Relaxed structures from a DFT study of the reaction MoOCl4 → MoOCl3* + Cl* (dissociative adsorption) on bare Al(111)

They can include metastable forms and reference structures, such as a clean host or a free molecule. Learned potentials proposed many of the starting structures, and made any amorphous part.

A slab (Al64Cl4MoO), relaxed in r2SCAN+rVV10 with the first 32 atoms held:
70
Lattice="11.281 0 0 -5.6405 9.7696 0 0 0 25" pbc="T T F"
Al 0 1.628 6
Al 2.82 1.628 6
Al 5.641 1.628 6
Al 8.461 1.628 6
Al -1.41 4.071 6
Al 1.41 4.071 6
Al 4.23 4.071 6
Al 7.051 4.071 6
Al -2.82 6.513 6
Al 0 6.513 6
Al 2.82 6.513 6
Al 5.641 6.513 6
Al -4.23 8.956 6
Al -1.41 8.956 6
Al 1.41 8.956 6
Al 4.23 8.956 6
Al 1.41 0.814 8.303
Al 4.23 0.814 8.303
Al 7.051 0.814 8.303
Al 9.871 0.814 8.303
Al 0 3.257 8.303
Al 2.82 3.257 8.303
Al 5.64 3.257 8.303
Al 8.461 3.257 8.303
Al -1.41 5.699 8.303
Al 1.41 5.699 8.303
Al 4.23 5.699 8.303
Al 7.051 5.699 8.303
Al -2.82 8.141 8.303
Al 0 8.141 8.303
Al 2.82 8.141 8.303
Al 5.641 8.141 8.303
Al 4.244 7.34 10.539
Al 2.828 0.017 10.588
Al 8.447 0.003 10.563
Al 11.27 0.012 10.573
Al -1.404 2.434 10.569
Al 1.396 2.392 10.618
Al 7.031 2.451 10.57
Al 0.002 4.909 10.56
Al 2.842 4.861 10.595
Al 5.626 4.878 10.574
Al 8.449 4.888 10.564
Al -4.217 7.33 10.571
Al -1.393 7.306 10.589
Al 1.383 7.314 10.563
Al -0.011 9.765 10.567
Al 4.178 2.452 10.658
Al 8.426 1.628 12.845
Al 1.368 4.021 12.76
Al -1.458 4.081 12.796
Al 2.861 6.575 12.751
Al 5.669 6.563 12.841
Al 5.642 1.635 12.856
Al 7.052 4.084 12.874
Al -2.796 6.516 12.89
Al -1.364 8.895 12.858
Al -4.22 8.966 12.853
Al 1.409 8.954 12.868
Al 4.223 8.975 12.855
Al -0.043 1.601 13.048
Al 4.276 4.15 13.062
Al 0.053 6.467 13.105
Al 2.832 1.562 13.216
O 3.763 4.274 14.835
Cl -0.004 2.114 15.283
Mo 2.2 3.574 15.272
Cl 0.86 5.714 15.343
Cl 3.242 1.358 15.544
Cl 1.74 3.536 17.543

A slab (Al64Cl4MoO), relaxed in r2SCAN+rVV10 with the first 32 atoms held:
70
Lattice="11.281 0 0 -5.6405 9.7696 0 0 0 25" pbc="T T F"
Al 0 1.628 6
Al 2.82 1.628 6
Al 5.641 1.628 6
Al 8.461 1.628 6
Al -1.41 4.071 6
Al 1.41 4.071 6
Al 4.23 4.071 6
Al 7.051 4.071 6
Al -2.82 6.513 6
Al 0 6.513 6
Al 2.82 6.513 6
Al 5.641 6.513 6
Al -4.23 8.956 6
Al -1.41 8.956 6
Al 1.41 8.956 6
Al 4.23 8.956 6
Al 1.41 0.814 8.303
Al 4.23 0.814 8.303
Al 7.051 0.814 8.303
Al 9.871 0.814 8.303
Al 0 3.257 8.303
Al 2.82 3.257 8.303
Al 5.64 3.257 8.303
Al 8.461 3.257 8.303
Al -1.41 5.699 8.303
Al 1.41 5.699 8.303
Al 4.23 5.699 8.303
Al 7.051 5.699 8.303
Al -2.82 8.141 8.303
Al 0 8.141 8.303
Al 2.82 8.141 8.303
Al 5.641 8.141 8.303
Al 9.86 2.447 10.547
Al -1.399 7.309 10.545
Al 5.644 0.014 10.568
Al 7.045 2.426 10.572
Al 1.404 2.487 10.566
Al 4.272 2.454 10.634
Al 2.837 4.845 10.636
Al -2.821 4.888 10.565
Al 0.022 4.88 10.574
Al 5.621 4.88 10.596
Al -4.217 7.35 10.584
Al 1.421 7.314 10.573
Al 4.245 7.322 10.578
Al -5.616 9.751 10.569
Al -2.841 9.764 10.584
Al 2.829 9.76 10.571
Al -0.053 1.627 12.782
Al 2.758 1.687 12.754
Al -1.461 4.064 12.831
Al 7.041 4.053 12.841
Al -1.377 8.879 12.763
Al 8.452 1.61 12.871
Al -2.825 6.507 12.866
Al 0.004 6.506 12.86
Al 2.83 6.517 12.871
Al 5.687 6.582 12.864
Al 1.436 8.927 12.859
Al 4.261 8.959 12.886
Al 5.675 1.578 13.061
Al 1.342 4.103 13.061
Al -4.169 9.016 13.124
Al 4.267 4.124 13.204
O 5.086 1.438 14.812
Mo 3.537 2.147 15.29
Cl 1.365 3.601 15.302
Cl 2.213 0.006 15.365
Cl 4.627 4.342 15.534
Cl 3.116 2.183 17.566

A slab (Al64Cl4MoO), relaxed in r2SCAN+rVV10 with the first 32 atoms held:
70
Lattice="11.281 0 0 -5.6405 9.7696 0 0 0 25" pbc="T T F"
Al 0 1.628 6
Al 2.82 1.628 6
Al 5.64 1.628 6
Al 8.461 1.628 6
Al -1.41 4.071 6
Al 1.41 4.071 6
Al 4.23 4.071 6
Al 7.051 4.071 6
Al -2.82 6.513 6
Al 0 6.513 6
Al 2.82 6.513 6
Al 5.64 6.513 6
Al -4.23 8.956 6
Al -1.41 8.956 6
Al 1.41 8.956 6
Al 4.23 8.956 6
Al 1.41 0.814 8.303
Al 4.23 0.814 8.303
Al 7.051 0.814 8.303
Al 9.871 0.814 8.303
Al 0 3.257 8.303
Al 2.82 3.257 8.303
Al 5.64 3.257 8.303
Al 8.461 3.257 8.303
Al -1.41 5.699 8.303
Al 1.41 5.699 8.303
Al 4.23 5.699 8.303
Al 7.051 5.699 8.303
Al -2.82 8.141 8.303
Al 0 8.141 8.303
Al 2.82 8.141 8.303
Al 5.64 8.141 8.303
Al 2.831 9.769 10.549
Al 2.827 0.001 10.613
Al 1.432 2.415 10.593
Al -1.406 2.458 10.56
Al 4.219 2.464 10.628
Al 7.061 2.451 10.562
Al -2.808 4.907 10.583
Al 0 4.887 10.567
Al 2.844 4.868 10.578
Al 5.641 4.857 10.604
Al -4.221 7.31 10.595
Al 1.417 7.312 10.562
Al 4.239 7.307 10.564
Al -1.412 7.372 10.63
Al -0.01 9.754 10.566
Al 5.629 9.756 10.551
Al -0.073 1.622 12.833
Al 5.74 1.592 12.834
Al 1.389 4.101 12.844
Al 2.851 6.488 12.844
Al 1.46 8.915 12.81
Al 8.496 1.638 12.854
Al -1.401 4.093 12.891
Al 7.117 4.089 12.883
Al 0.037 6.506 12.888
Al 5.653 6.479 12.873
Al -4.291 8.915 12.855
Al 4.216 8.939 12.871
Al -2.773 6.568 12.96
Al 2.6 1.685 13.232
Al 4.249 4.01 13.224
O 4.148 0.757 13.482
Al -1.263 8.735 13.746
Mo 4.836 2.035 15.162
Cl 4.331 4.399 15.54
Cl 2.41 1.684 15.574
Cl -0.599 9.333 15.854
Cl 6.903 2.4 16.129

A slab (Al64Cl4MoO, net moment 2.3 μB), relaxed in r2SCAN+rVV10 with the first 32 atoms held:
70
Lattice="11.281 0 0 -5.6405 9.7696 0 0 0 25" pbc="T T F"
Al 0 1.628 6
Al 2.82 1.628 6
Al 5.64 1.628 6
Al 8.461 1.628 6
Al -1.41 4.071 6
Al 1.41 4.071 6
Al 4.23 4.071 6
Al 7.051 4.071 6
Al -2.82 6.513 6
Al 0 6.513 6
Al 2.82 6.513 6
Al 5.64 6.513 6
Al -4.23 8.956 6
Al -1.41 8.956 6
Al 1.41 8.956 6
Al 4.23 8.956 6
Al 1.41 0.814 8.303
Al 4.23 0.814 8.303
Al 7.051 0.814 8.303
Al 9.871 0.814 8.303
Al 0 3.257 8.303
Al 2.82 3.257 8.303
Al 5.64 3.257 8.303
Al 8.461 3.257 8.303
Al -1.41 5.699 8.303
Al 1.41 5.699 8.303
Al 4.23 5.699 8.303
Al 7.051 5.699 8.303
Al -2.82 8.141 8.303
Al 0 8.141 8.303
Al 2.82 8.141 8.303
Al 5.64 8.141 8.303
Al 2.832 0.01 10.626
Al 5.621 -0.001 10.607
Al 8.465 0.004 10.559
Al 1.429 2.422 10.589
Al 7.05 2.44 10.568
Al -1.41 2.452 10.564
Al -2.803 4.894 10.569
Al -0.001 4.879 10.566
Al 2.838 4.88 10.574
Al 5.636 4.877 10.574
Al -4.225 7.317 10.565
Al 1.413 7.315 10.555
Al 4.231 7.325 10.566
Al -1.41 7.368 10.612
Al 5.626 9.765 10.552
Al 4.223 2.469 10.662
Al -0.085 1.611 12.839
Al 7.101 4.092 12.836
Al 5.644 6.51 12.848
Al -4.277 8.903 12.832
Al 1.443 8.926 12.82
Al 8.482 1.627 12.877
Al 5.754 1.658 12.947
Al -1.398 4.068 12.886
Al 1.414 4.086 12.853
Al -2.82 6.493 12.893
Al 0.038 6.468 12.853
Al 2.835 6.509 12.864
Al 4.215 8.945 12.878
Al 4.247 4.11 13.103
Al 2.583 1.65 13.183
Al -1.373 8.738 13.402
O 4.175 0.808 13.553
Cl 4.635 4.007 15.449
Mo 4.843 1.531 15.496
Cl 2.386 1.624 15.588
Cl -0.911 8.825 15.715
Cl 6.658 1.702 16.866

A slab (Al64Cl4MoO), relaxed in r2SCAN+rVV10 with the first 32 atoms held:
70
Lattice="11.281 0 0 -5.6405 9.7696 0 0 0 25" pbc="T T F"
Al 0 1.628 6
Al 2.82 1.628 6
Al 5.641 1.628 6
Al 8.461 1.628 6
Al -1.41 4.071 6
Al 1.41 4.071 6
Al 4.23 4.071 6
Al 7.051 4.071 6
Al -2.82 6.513 6
Al 0 6.513 6
Al 2.82 6.513 6
Al 5.641 6.513 6
Al -4.23 8.956 6
Al -1.41 8.956 6
Al 1.41 8.956 6
Al 4.23 8.956 6
Al 1.41 0.814 8.303
Al 4.23 0.814 8.303
Al 7.051 0.814 8.303
Al 9.871 0.814 8.303
Al 0 3.257 8.303
Al 2.82 3.257 8.303
Al 5.64 3.257 8.303
Al 8.461 3.257 8.303
Al -1.41 5.699 8.303
Al 1.41 5.699 8.303
Al 4.23 5.699 8.303
Al 7.051 5.699 8.303
Al -2.82 8.141 8.303
Al 0 8.141 8.303
Al 2.82 8.141 8.303
Al 5.641 8.141 8.303
Al -1.427 2.474 10.489
Al 1.5 2.537 10.483
Al 5.626 9.624 10.513
Al 2.809 0.041 10.607
Al 5.666 0.017 10.559
Al 8.513 0 10.637
Al 4.23 2.429 10.642
Al 7.057 2.445 10.595
Al -2.795 4.861 10.644
Al -0.025 4.901 10.635
Al 2.811 4.906 10.647
Al 5.614 4.888 10.594
Al -1.399 7.334 10.562
Al 1.425 7.331 10.603
Al 4.208 7.317 10.609
Al 7.064 7.298 10.592
Al 0.232 1.506 12.394
Al -1.365 8.926 12.79
Al 5.66 1.646 12.905
Al 8.556 1.765 12.928
Al 6.857 4.155 12.892
Al -2.887 6.557 12.919
Al -0.036 6.556 12.913
Al 5.543 6.604 12.937
Al 1.474 9.007 12.898
Al 3.947 3.953 12.988
Al 2.77 6.507 12.958
Al -4.165 8.941 12.978
Al 1.062 4.042 13.133
Al -1.641 4.269 13.491
Al 4.223 9.138 13.465
O 1.335 0.827 13.811
Mo -0.547 2.182 14.539
Al 2.374 2.123 14.563
Cl 4.177 1.117 15.369
Cl -2.047 3.788 15.736
Cl 4.392 9.69 15.679
Cl 1.19 2.45 16.425

A slab (Al64Cl4MoO), relaxed in r2SCAN+rVV10 with the first 32 atoms held:
70
Lattice="11.281 0 0 -5.6405 9.7696 0 0 0 25" pbc="T T F"
Al 0 1.628 6
Al 2.82 1.628 6
Al 5.64 1.628 6
Al 8.461 1.628 6
Al -1.41 4.071 6
Al 1.41 4.071 6
Al 4.23 4.071 6
Al 7.051 4.071 6
Al -2.82 6.513 6
Al 0 6.513 6
Al 2.82 6.513 6
Al 5.64 6.513 6
Al -4.23 8.956 6
Al -1.41 8.956 6
Al 1.41 8.956 6
Al 4.23 8.956 6
Al 1.41 0.814 8.303
Al 4.23 0.814 8.303
Al 7.051 0.814 8.303
Al 9.871 0.814 8.303
Al 0 3.257 8.303
Al 2.82 3.257 8.303
Al 5.64 3.257 8.303
Al 8.461 3.257 8.303
Al -1.41 5.699 8.303
Al 1.41 5.699 8.303
Al 4.23 5.699 8.303
Al 7.051 5.699 8.303
Al -2.82 8.141 8.303
Al 0 8.141 8.303
Al 2.82 8.141 8.303
Al 5.64 8.141 8.303
Al 9.855 2.287 10.498
Al 8.433 4.925 10.464
Al 0.091 4.957 10.482
Al 2.83 0.03 10.58
Al 7.104 2.435 10.641
Al 1.42 2.473 10.647
Al 4.247 2.451 10.579
Al 2.823 4.872 10.628
Al 5.67 4.899 10.57
Al -4.197 7.317 10.65
Al -1.435 7.344 10.638
Al 4.202 7.323 10.601
Al 2.784 9.739 10.622
Al 5.642 9.732 10.58
Al 0.005 9.764 10.613
Al 1.399 7.322 10.678
Al -1.261 3.961 12.368
Al 4.371 4.131 12.806
Al -0.04 1.591 12.92
Al 5.698 1.67 12.899
Al 7.211 4.237 12.927
Al 5.486 6.624 12.89
Al -4.301 9.047 12.927
Al -1.476 9.045 12.924
Al 4.098 8.99 12.945
Al 2.836 1.687 12.959
Al 2.542 6.28 13.048
Al 1.329 8.888 12.986
Al -0.374 6.496 13.142
Al 8.408 1.733 13.446
Al -3.055 6.762 13.571
O -0.162 3.253 13.744
Al 1.004 4.447 14.473
Mo -1.91 4.669 14.548
Cl 2.499 2.806 15.168
Cl 8.619 2.38 15.635
Cl -3.362 6.272 15.812
Cl -0.067 4.796 16.39
